Relaxed structures from a DFT study of Y substituting for Al at the (01-12) twin boundary in corundum Al2O3

They can include metastable forms and reference structures, such as a clean host or a free molecule. Learned potentials proposed many of the starting structures, and made any amorphous part.

A periodic cell (Al159O240Y), relaxed in r2SCAN:
400
Lattice="9.519 5.1299 0 0 10.2597 0 0 0 34.7817" pbc="T T T"
O 0.492 3.775 0.651
O 5.252 3.775 0.651
O 4.252 6.34 0.651
O 9.011 6.34 0.651
O 0.492 8.905 0.651
O 5.252 8.905 0.651
O 4.252 11.47 0.651
O 9.011 11.47 0.651
Al 3.543 3.133 1.001
Al 1.201 5.698 1.001
Al 5.96 5.698 1.001
Al 3.543 8.263 1.001
Al 8.303 8.263 1.001
Al 1.201 10.828 1.001
Al 5.96 10.828 1.001
Al 8.303 13.393 1.001
O 2.123 2.029 1.749
O 2.62 4.594 1.749
O 7.38 4.594 1.749
O 2.123 7.159 1.749
O 6.883 7.159 1.749
O 2.62 9.724 1.749
O 7.38 9.724 1.749
O 6.883 12.289 1.749
Al 1.177 3.453 2.447
Al 5.937 3.453 2.447
Al 3.566 6.018 2.447
Al 8.325 6.018 2.447
Al 1.177 8.583 2.447
Al 5.937 8.583 2.447
Al 3.566 11.148 2.447
Al 8.325 11.148 2.447
O 4.291 2.672 2.783
O 0.452 5.238 2.782
O 5.211 5.237 2.782
O 4.291 7.802 2.783
O 9.051 7.802 2.783
O 0.452 10.367 2.782
O 5.211 10.367 2.782
O 9.051 12.932 2.783
O 1.911 3.543 4.144
O 2.831 6.108 4.144
O 7.591 6.108 4.144
O 1.911 8.673 4.144
O 6.67 8.673 4.144
O 2.831 11.238 4.144
O 7.591 11.238 4.144
O 6.67 13.803 4.144
Al 3.56 2.771 4.495
Al 1.182 5.337 4.495
Al 5.941 5.336 4.495
Al 3.56 7.901 4.495
Al 8.32 7.901 4.495
Al 1.182 10.466 4.495
Al 5.941 10.466 4.495
Al 8.319 13.031 4.495
O 0.26 1.656 5.199
O 4.481 4.22 5.199
O 0.26 6.786 5.199
O 5.019 6.785 5.199
O 4.481 9.351 5.198
O 9.241 9.351 5.199
O 5.019 11.915 5.199
O 9.241 14.48 5.198
Al 1.181 3.102 5.913
Al 3.56 5.667 5.913
Al 8.319 5.667 5.914
Al 1.181 8.232 5.913
Al 5.941 8.232 5.913
Al 3.559 10.797 5.913
Al 8.319 10.797 5.913
Al 5.941 13.362 5.914
O 2.833 2.335 6.268
O 1.908 4.901 6.268
O 6.668 4.9 6.268
O 2.833 7.466 6.268
O 7.592 7.465 6.268
O 1.908 10.03 6.268
O 6.668 10.03 6.268
O 7.592 12.596 6.268
O 0.45 3.193 7.612
O 5.21 3.193 7.613
O 4.29 5.758 7.612
O 9.049 5.758 7.612
O 0.45 8.324 7.612
O 5.21 8.324 7.612
O 4.289 10.888 7.613
O 9.048 10.89 7.612
Al 3.559 2.425 7.972
Al 1.179 4.992 7.97
Al 5.941 4.99 7.972
Al 3.56 7.556 7.971
Al 8.319 7.556 7.972
Al 1.18 10.121 7.971
Al 5.939 10.12 7.971
Al 8.319 12.687 7.971
O 2.102 1.308 8.676
O 2.638 3.873 8.675
O 2.102 6.44 8.674
O 6.861 6.438 8.677
O 2.637 9.004 8.676
O 7.397 9.003 8.678
O 6.86 11.568 8.676
O 7.397 14.134 8.677
Al 1.18 2.754 9.386
Al 3.561 5.319 9.383
Al 8.319 5.32 9.388
Al 1.18 7.886 9.387
Al 5.94 7.885 9.386
Al 3.559 10.449 9.387
Al 8.317 10.452 9.387
Al 5.938 13.014 9.387
O 0.45 4.556 9.735
O 5.21 4.551 9.742
O 4.289 7.119 9.739
O 9.048 7.116 9.741
O 0.451 9.683 9.743
O 5.21 9.681 9.742
O 4.287 12.246 9.743
O 9.046 12.25 9.741
O 1.906 2.842 11.083
O 2.834 5.413 11.078
O 7.592 5.411 11.088
O 1.907 7.977 11.086
O 6.665 7.974 11.087
O 2.832 10.535 11.086
O 7.585 10.545 11.086
O 6.666 13.106 11.085
Al 3.552 2.072 11.446
Al 1.178 4.65 11.435
Al 5.945 4.641 11.444
Al 3.557 7.206 11.44
Al 8.316 7.209 11.444
Al 1.181 9.774 11.447
Al 5.939 9.769 11.446
Al 8.318 12.343 11.445
O 0.254 6.101 12.15
O 9.231 8.666 12.133
O 0.256 0.961 12.162
O 4.479 3.52 12.162
O 5.019 6.088 12.15
O 4.482 8.65 12.158
O 5.016 11.217 12.156
O 9.241 13.79 12.162
Al 1.167 2.418 12.867
Al 3.563 4.974 12.859
Al 8.322 4.977 12.875
Al 1.18 7.543 12.865
Al 5.937 7.533 12.867
Al 3.563 10.095 12.87
Al 8.313 10.109 12.857
Al 5.938 12.664 12.863
O 2.823 1.626 13.208
O 1.895 4.227 13.175
O 6.674 4.195 13.211
O 2.832 6.769 13.206
O 7.583 6.759 13.216
O 1.912 9.323 13.218
O 6.673 9.325 13.215
O 7.583 11.903 13.214
O 0.394 2.57 14.539
O 4.321 5.099 14.561
O 9.058 5.08 14.6
O 0.448 7.646 14.586
O 5.208 7.638 14.589
O 4.33 10.193 14.573
O 9.028 10.241 14.562
O 5.224 12.752 14.587
Al 1.162 4.346 14.861
Al 5.94 4.279 14.907
Al 3.566 6.847 14.905
Al 8.313 6.851 14.919
Al 1.185 9.411 14.928
Al 5.945 9.403 14.918
Al 3.579 11.971 14.893
Al 8.317 12.001 14.915
O 2.721 3.255 15.442
O 2.132 5.736 15.593
O 6.842 5.702 15.6
O 2.625 8.246 15.63
O 7.374 8.28 15.633
O 2.213 10.759 15.6
O 6.867 10.842 15.638
O 7.37 13.415 15.626
Al 3.565 4.61 16.334
Al 8.291 4.602 16.403
Al 5.954 7.139 16.379
Al 1.195 7.159 16.376
Al 3.547 9.683 16.376
Al 8.255 9.772 16.386
Al 5.947 12.3 16.393
Y 1.268 2.173 16.677
O 5.247 3.937 16.739
O 0.451 4.206 16.72
O 4.247 6.489 16.733
O 5.249 9.063 16.748
O 8.983 11.712 16.733
O 8.822 6.43 16.784
O 0.507 9.089 16.755
O 4.229 11.66 16.761
O 2.797 3.813 17.984
O 1.865 6.456 18.052
O 6.575 6.453 18.074
O 2.896 8.952 18.073
O 7.622 9.039 18.06
O 6.626 11.611 18.059
O 7.623 14.166 18.064
O 2.034 11.335 18.301
Al 1.157 4.643 18.391
Al 5.907 4.553 18.39
Al 3.576 7.112 18.388
Al 8.281 7.062 18.442
Al 1.196 9.617 18.447
Al 5.919 9.662 18.407
Al 8.334 12.27 18.385
Al 3.655 12.172 18.483
O 0.299 3.011 19.024
O 4.462 5.617 19.142
O 4.996 3.074 19.164
O 9.27 5.631 19.187
O 0.239 8.201 19.167
O 5.008 8.201 19.177
O 4.541 10.74 19.192
O 9.253 10.787 19.158
Al 8.311 9.358 19.834
Al 1.213 1.596 19.906
Al 3.544 4.199 19.865
Al 1.187 6.797 19.875
Al 5.926 6.776 19.864
Al 3.563 9.32 19.883
Al 5.978 11.911 19.872
Al 8.309 14.483 19.868
O 2.845 2.436 20.23
O 1.903 4.992 20.181
O 6.659 5.008 20.201
O 2.839 7.541 20.215
O 7.605 7.565 20.184
O 6.69 10.136 20.21
O 7.597 12.71 20.206
O 1.914 10.047 20.294
O 9.067 9.25 21.529
O 0.458 1.567 21.576
O 4.292 4.136 21.566
O 0.456 6.697 21.566
O 5.213 6.698 21.565
O 4.301 9.255 21.579
O 5.223 11.83 21.568
O 9.044 14.391 21.576
Al 3.573 2.341 21.933
Al 1.186 4.902 21.909
Al 5.939 4.908 21.916
Al 3.563 7.466 21.928
Al 8.329 7.475 21.909
Al 5.948 10.038 21.915
Al 8.327 12.606 21.919
Al 1.182 10.009 21.956
O 2.107 3.461 22.625
O 2.641 6.017 22.621
O 7.404 6.029 22.617
O 6.874 8.59 22.613
O 2.648 11.155 22.642
O 7.411 11.154 22.62
O 6.862 13.722 22.625
O 2.111 8.575 22.652
Al 1.187 2.015 23.338
Al 3.566 4.58 23.337
Al 8.317 4.581 23.337
Al 1.181 7.135 23.343
Al 5.949 7.146 23.335
Al 3.574 9.707 23.342
Al 8.326 9.708 23.334
Al 5.948 12.274 23.339
O 4.296 2.785 23.695
O 0.456 5.344 23.688
O 5.218 5.35 23.692
O 4.299 7.91 23.699
O 9.054 7.919 23.687
O 0.454 10.476 23.699
O 5.224 10.479 23.694
O 9.051 13.041 23.695
O 1.914 1.935 25.04
O 2.836 4.498 25.038
O 7.594 4.5 25.038
O 1.915 7.057 25.04
O 6.677 7.064 25.035
O 2.838 9.627 25.042
O 7.596 9.628 25.035
O 6.676 12.194 25.038
Al 3.565 2.704 25.399
Al 1.185 5.266 25.397
Al 5.944 5.27 25.397
Al 3.565 7.832 25.399
Al 8.326 7.835 25.395
Al 1.187 10.397 25.401
Al 5.947 10.399 25.398
Al 8.325 12.963 25.398
O 0.263 3.822 26.101
O 5.023 3.824 26.102
O 4.488 6.388 26.102
O 9.246 6.389 26.101
O 0.264 8.952 26.102
O 5.025 8.953 26.103
O 4.487 11.518 26.102
O 9.246 11.516 26.101
Al 1.185 2.379 26.812
Al 3.565 4.944 26.812
Al 8.324 4.945 26.811
Al 1.186 7.507 26.812
Al 5.946 7.51 26.811
Al 3.566 10.074 26.811
Al 8.324 10.074 26.811
Al 5.945 12.64 26.811
O 2.836 3.149 27.168
O 1.913 5.712 27.169
O 6.674 5.715 27.167
O 2.836 8.277 27.168
O 7.596 8.28 27.166
O 1.914 10.843 27.168
O 6.674 10.844 27.167
O 7.596 13.409 27.167
O 0.456 2.3 28.51
O 4.293 4.865 28.511
O 0.456 7.429 28.511
O 5.216 7.43 28.511
O 4.293 9.995 28.511
O 9.052 9.994 28.51
O 5.216 12.559 28.51
O 9.052 15.125 28.51
Al 3.566 3.069 28.872
Al 1.183 5.633 28.872
Al 5.943 5.635 28.871
Al 3.566 8.199 28.872
Al 8.325 8.199 28.871
Al 1.183 10.764 28.872
Al 5.943 10.764 28.871
Al 8.325 13.329 28.871
O 2.643 1.624 29.58
O 2.105 4.188 29.581
O 6.865 4.189 29.58
O 2.643 6.753 29.581
O 7.403 6.754 29.58
O 2.105 9.318 29.58
O 6.865 9.319 29.58
O 7.403 11.884 29.58
Al 1.183 2.744 30.288
Al 3.565 5.309 30.288
Al 8.324 5.309 30.288
Al 1.183 7.873 30.288
Al 5.943 7.874 30.288
Al 3.565 10.438 30.288
Al 8.324 10.438 30.288
Al 5.943 13.004 30.288
O 0.455 0.952 30.635
O 4.293 3.517 30.636
O 0.455 6.082 30.636
O 5.215 6.082 30.635
O 4.293 8.647 30.636
O 9.052 8.647 30.635
O 5.215 11.212 30.635
O 9.052 13.777 30.635
O 1.914 2.655 31.997
O 2.833 5.22 31.997
O 7.592 5.22 31.997
O 1.914 7.785 31.997
O 6.673 7.785 31.997
O 2.833 10.349 31.997
O 7.592 10.35 31.997
O 6.674 12.915 31.997
Al 1.188 0.873 32.338
Al 3.558 3.438 32.338
Al 1.188 6.003 32.338
Al 5.948 6.003 32.338
Al 3.558 8.568 32.338
Al 8.318 8.568 32.338
Al 5.948 11.133 32.338
Al 8.318 13.698 32.337
O 0.242 4.58 33.029
O 5.001 4.58 33.029
O 4.504 7.145 33.029
O 9.264 7.145 33.029
O 0.242 9.71 33.029
O 5.001 9.71 33.029
O 4.504 12.275 33.029
O 9.264 12.275 33.029
Al 1.163 3.124 33.786
Al 3.582 5.689 33.786
Al 8.342 5.689 33.785
Al 1.163 8.254 33.786
Al 5.923 8.254 33.786
Al 3.582 10.819 33.785
Al 8.342 10.819 33.785
Al 5.923 13.384 33.786
O 1.873 1.203 34.13
O 2.873 3.768 34.13
O 1.873 6.333 34.13
O 6.632 6.333 34.129
O 2.873 8.898 34.13
O 7.632 8.898 34.13
O 6.632 11.463 34.129
O 7.632 14.028 34.13

A slab (Al159O240Y), relaxed in r2SCAN:
400
Lattice="9.519 5.1299 0 0 10.2597 0 0 0 46.36" pbc="T T F"
O 1.954 1.151 6.504
O 2.794 3.716 6.504
O 1.954 6.281 6.505
O 6.714 6.281 6.504
O 2.794 8.846 6.504
O 7.554 8.846 6.505
O 6.714 11.411 6.504
O 7.554 13.976 6.505
Al 3.429 2.048 6.909
Al 1.32 4.613 6.909
Al 6.079 4.613 6.909
Al 3.429 7.178 6.909
Al 8.188 7.178 6.909
Al 1.32 9.743 6.909
Al 6.079 9.743 6.909
Al 8.188 12.307 6.909
O 0.252 3.134 7.417
O 5.011 3.134 7.417
O 4.497 5.699 7.417
O 9.256 5.699 7.417
O 0.252 8.264 7.417
O 5.011 8.264 7.417
O 4.497 10.828 7.417
O 9.256 10.828 7.417
Al 1.167 1.692 8.185
Al 3.581 4.256 8.185
Al 1.167 6.821 8.185
Al 5.927 6.821 8.185
Al 3.581 9.386 8.185
Al 8.341 9.386 8.185
Al 5.927 11.951 8.185
Al 8.341 14.516 8.185
O 2.829 2.429 8.639
O 1.919 4.994 8.639
O 6.678 4.994 8.639
O 2.83 7.559 8.639
O 7.589 7.559 8.639
O 1.919 10.123 8.639
O 6.678 10.123 8.639
O 7.589 12.688 8.639
O 0.45 1.608 9.91
O 4.298 4.173 9.91
O 0.45 6.738 9.91
O 5.21 6.737 9.91
O 4.298 9.302 9.91
O 9.058 9.302 9.91
O 5.21 11.867 9.91
O 9.058 14.432 9.91
Al 3.567 2.378 10.305
Al 1.181 4.943 10.305
Al 5.941 4.943 10.305
Al 3.567 7.508 10.305
Al 8.327 7.508 10.305
Al 1.181 10.073 10.305
Al 5.941 10.073 10.305
Al 8.327 12.638 10.305
O 2.109 3.5 11.018
O 2.64 6.065 11.018
O 7.399 6.065 11.019
O 2.109 8.63 11.018
O 6.868 8.63 11.018
O 2.64 11.195 11.018
O 7.399 11.195 11.019
O 6.868 13.76 11.018
Al 1.19 2.053 11.71
Al 3.558 4.618 11.71
Al 8.318 4.618 11.71
Al 1.19 7.183 11.71
Al 5.949 7.183 11.71
Al 3.558 9.748 11.71
Al 8.318 9.748 11.71
Al 5.949 12.313 11.71
O 0.449 0.26 12.063
O 4.299 2.825 12.063
O 0.449 5.39 12.063
O 5.209 5.39 12.063
O 4.299 7.955 12.063
O 9.059 7.955 12.063
O 5.209 10.52 12.063
O 9.059 13.085 12.063
O 1.913 1.965 13.418
O 2.835 4.53 13.418
O 7.595 4.53 13.418
O 1.913 7.095 13.418
O 6.673 7.095 13.418
O 2.835 9.66 13.418
O 7.595 9.66 13.418
O 6.673 12.225 13.418
Al 3.565 2.737 13.772
Al 1.184 5.302 13.772
Al 5.943 5.302 13.772
Al 3.565 7.867 13.772
Al 8.324 7.867 13.772
Al 1.184 10.432 13.772
Al 5.943 10.432 13.772
Al 8.324 12.997 13.772
O 0.263 3.855 14.48
O 5.022 3.855 14.48
O 4.486 6.42 14.48
O 9.245 6.42 14.48
O 0.263 8.985 14.48
O 5.022 8.985 14.48
O 4.486 11.55 14.48
O 9.245 11.55 14.48
Al 1.185 2.409 15.191
Al 3.563 4.974 15.191
Al 8.323 4.974 15.191
Al 1.185 7.539 15.191
Al 5.945 7.539 15.191
Al 3.563 10.104 15.191
Al 8.323 10.104 15.191
Al 5.945 12.669 15.191
O 2.836 3.178 15.549
O 1.913 5.743 15.549
O 6.672 5.743 15.549
O 2.836 8.308 15.549
O 7.595 8.308 15.549
O 1.913 10.873 15.549
O 6.672 10.873 15.549
O 7.595 13.438 15.549
O 0.456 2.325 16.895
O 4.292 4.89 16.895
O 9.051 4.89 16.895
O 0.456 7.455 16.895
O 5.216 7.455 16.895
O 4.292 10.02 16.895
O 9.051 10.02 16.895
O 5.216 12.585 16.895
Al 3.565 3.094 17.253
Al 1.183 5.659 17.253
Al 5.943 5.659 17.253
Al 3.565 8.224 17.253
Al 8.325 8.224 17.253
Al 1.183 10.789 17.253
Al 5.943 10.789 17.253
Al 8.325 13.354 17.253
O 2.643 1.648 17.967
O 2.105 4.212 17.966
O 6.865 4.212 17.967
O 2.643 6.777 17.967
O 7.402 6.777 17.967
O 2.105 9.342 17.967
O 6.865 9.342 17.967
O 7.402 11.907 17.967
Al 1.184 2.765 18.674
Al 3.564 5.33 18.674
Al 8.324 5.33 18.674
Al 1.184 7.895 18.674
Al 5.943 7.895 18.674
Al 3.564 10.46 18.674
Al 8.324 10.46 18.674
Al 5.943 13.025 18.674
O 0.455 0.973 19.023
O 4.293 3.538 19.023
O 0.455 6.103 19.023
O 5.215 6.103 19.023
O 4.293 8.668 19.023
O 9.053 8.668 19.023
O 5.215 11.233 19.023
O 9.053 13.798 19.023
O 1.914 2.672 20.387
O 2.834 5.237 20.387
O 7.593 5.237 20.387
O 1.914 7.802 20.387
O 6.674 7.802 20.387
O 2.834 10.367 20.387
O 7.593 10.367 20.387
O 6.674 12.931 20.387
Al 1.189 0.89 20.726
Al 3.559 3.454 20.726
Al 1.189 6.019 20.726
Al 5.948 6.019 20.726
Al 3.559 8.584 20.726
Al 8.319 8.584 20.726
Al 5.948 11.149 20.726
Al 8.319 13.714 20.726
O 0.243 4.596 21.423
O 5.002 4.596 21.423
O 4.505 7.161 21.423
O 9.265 7.161 21.423
O 0.243 9.726 21.423
O 5.002 9.726 21.423
O 4.505 12.29 21.423
O 9.265 12.29 21.423
Al 1.165 3.137 22.177
Al 3.583 5.702 22.177
Al 8.343 5.702 22.177
Al 1.165 8.267 22.177
Al 5.924 8.267 22.177
Al 3.583 10.832 22.177
Al 8.343 10.832 22.177
Al 5.924 13.397 22.177
O 1.874 1.216 22.523
O 2.874 3.781 22.523
O 1.874 6.346 22.523
O 6.633 6.346 22.523
O 2.874 8.911 22.523
O 7.633 8.911 22.523
O 6.633 11.475 22.523
O 7.633 14.04 22.523
O 0.494 3.781 23.83
O 5.254 3.781 23.83
O 4.254 6.346 23.83
O 9.013 6.346 23.83
O 0.494 8.911 23.83
O 5.254 8.911 23.83
O 4.254 11.476 23.83
O 9.013 11.476 23.83
Al 3.544 3.137 24.176
Al 1.203 5.702 24.176
Al 5.963 5.702 24.176
Al 3.544 8.267 24.176
Al 8.304 8.267 24.176
Al 1.203 10.832 24.176
Al 5.963 10.832 24.176
Al 8.304 13.397 24.176
O 2.125 2.031 24.93
O 2.622 4.596 24.93
O 7.382 4.596 24.93
O 2.125 7.161 24.93
O 6.885 7.161 24.93
O 2.622 9.726 24.93
O 7.382 9.726 24.93
O 6.885 12.291 24.93
Al 1.179 3.455 25.627
Al 5.939 3.455 25.627
Al 3.568 6.02 25.627
Al 8.328 6.02 25.627
Al 1.179 8.585 25.628
Al 5.939 8.585 25.627
Al 3.568 11.15 25.627
Al 8.328 11.15 25.628
O 4.294 2.672 25.966
O 0.454 5.237 25.966
O 5.213 5.237 25.966
O 4.294 7.802 25.966
O 9.053 7.802 25.966
O 0.454 10.367 25.966
O 5.213 10.367 25.966
O 9.053 12.932 25.966
O 1.913 3.539 27.33
O 2.834 6.104 27.33
O 7.594 6.104 27.33
O 1.913 8.669 27.33
O 6.673 8.669 27.33
O 2.834 11.234 27.33
O 7.594 11.234 27.33
O 6.673 13.799 27.33
Al 3.563 2.766 27.679
Al 1.184 5.331 27.679
Al 5.944 5.331 27.679
Al 3.563 7.896 27.679
Al 8.323 7.896 27.679
Al 1.184 10.461 27.679
Al 5.944 10.461 27.679
Al 8.323 13.026 27.679
O 0.263 1.648 28.387
O 4.485 4.213 28.386
O 0.263 6.778 28.387
O 5.022 6.778 28.386
O 4.485 9.343 28.386
O 9.244 9.343 28.387
O 5.022 11.908 28.386
O 9.244 14.473 28.387
Al 1.185 3.095 29.101
Al 3.562 5.659 29.1
Al 8.322 5.66 29.101
Al 1.185 8.225 29.101
Al 5.945 8.224 29.1
Al 3.563 10.789 29.1
Al 8.322 10.79 29.101
Al 5.944 13.354 29.1
O 2.836 2.326 29.458
O 1.911 4.891 29.459
O 6.671 4.891 29.458
O 2.836 7.456 29.458
O 7.596 7.456 29.459
O 1.912 10.021 29.458
O 6.672 10.021 29.458
O 7.595 12.586 29.459
O 0.455 3.179 30.805
O 5.214 3.179 30.803
O 4.292 5.744 30.803
O 9.052 5.745 30.805
O 0.455 8.31 30.804
O 5.215 8.308 30.803
O 4.292 10.874 30.803
O 9.052 10.875 30.805
Al 3.563 2.41 31.161
Al 1.183 4.974 31.163
Al 5.943 4.975 31.161
Al 3.565 7.54 31.161
Al 8.325 7.54 31.162
Al 1.183 10.106 31.162
Al 5.944 10.105 31.161
Al 8.323 12.671 31.162
O 2.105 1.292 31.872
O 2.641 3.856 31.873
O 2.105 6.421 31.872
O 6.866 6.421 31.873
O 2.642 8.986 31.872
O 7.402 8.986 31.873
O 6.865 11.551 31.873
O 7.401 14.117 31.874
Al 1.184 2.739 32.585
Al 3.562 5.302 32.58
Al 8.322 5.305 32.583
Al 1.185 7.868 32.579
Al 5.945 7.868 32.58
Al 3.564 10.433 32.579
Al 8.324 10.433 32.582
Al 5.941 12.997 32.579
O 0.454 4.531 32.938
O 5.214 4.532 32.934
O 4.293 7.095 32.933
O 9.053 7.096 32.938
O 0.455 9.664 32.937
O 5.216 9.661 32.933
O 4.29 12.228 32.933
O 9.052 12.229 32.935
O 1.911 2.828 34.294
O 2.826 5.387 34.29
O 7.591 5.394 34.292
O 1.918 7.953 34.284
O 6.683 7.956 34.288
O 2.828 10.522 34.286
O 7.59 10.523 34.289
O 6.676 13.086 34.286
Al 3.555 2.057 34.639
Al 1.177 4.607 34.65
Al 5.94 4.62 34.64
Al 3.573 7.183 34.64
Al 8.335 7.186 34.648
Al 5.943 9.748 34.64
Al 1.178 9.754 34.644
Al 8.326 12.317 34.641
O 4.484 3.499 35.334
O 0.257 6.064 35.337
O 5.022 6.066 35.329
O 4.493 8.63 35.328
O 9.247 8.632 35.346
O 5.017 11.196 35.327
O 9.244 13.767 35.339
O 0.263 0.939 35.352
Al 3.547 4.939 36.042
Al 1.189 7.506 36.032
Al 5.96 7.502 36.042
Al 3.569 10.072 36.036
Al 5.937 12.637 36.038
Al 1.169 2.386 36.101
Al 8.32 4.961 36.059
Al 8.328 10.075 36.054
O 2.821 1.607 36.439
O 6.679 4.169 36.433
O 2.827 6.737 36.432
O 1.926 9.296 36.427
O 6.689 9.303 36.436
O 7.581 11.87 36.441
O 1.912 4.167 36.458
O 7.604 6.744 36.451
O 4.306 5.018 37.699
O 9.066 5.02 37.741
O 0.444 7.579 37.701
O 5.208 7.572 37.701
O 4.34 10.132 37.692
O 9.049 10.138 37.733
O 5.189 12.694 37.712
O 0.457 2.461 37.794
Al 5.954 4.266 38.139
Al 3.547 6.818 38.146
Al 1.2 9.374 38.139
Al 5.976 9.379 38.147
Al 3.512 11.964 38.143
Al 8.304 11.97 38.147
Al 1.183 4.186 38.219
Al 8.361 6.837 38.206
O 2.692 3.201 38.933
O 2.105 5.694 38.94
O 6.843 5.701 38.874
O 2.634 8.23 38.916
O 7.402 8.274 38.946
O 2.187 10.726 38.87
O 6.848 10.84 38.942
O 7.372 13.394 38.91
Al 3.723 4.647 39.421
Al 8.416 4.571 39.43
Al 1.053 7.176 39.423
Al 5.821 7.175 39.416
Al 3.711 9.71 39.376
Al 8.414 9.811 39.447
Al 5.776 12.314 39.431
O 4.34 6.297 39.846
O 5.181 8.849 39.837
O 0.426 8.864 39.848
O 9.056 11.482 39.839
O 5.182 3.727 39.858
O 4.278 11.425 39.876
O 0.358 3.862 39.981
O 8.906 6.205 40.001
Y 1.235 1.963 40.194
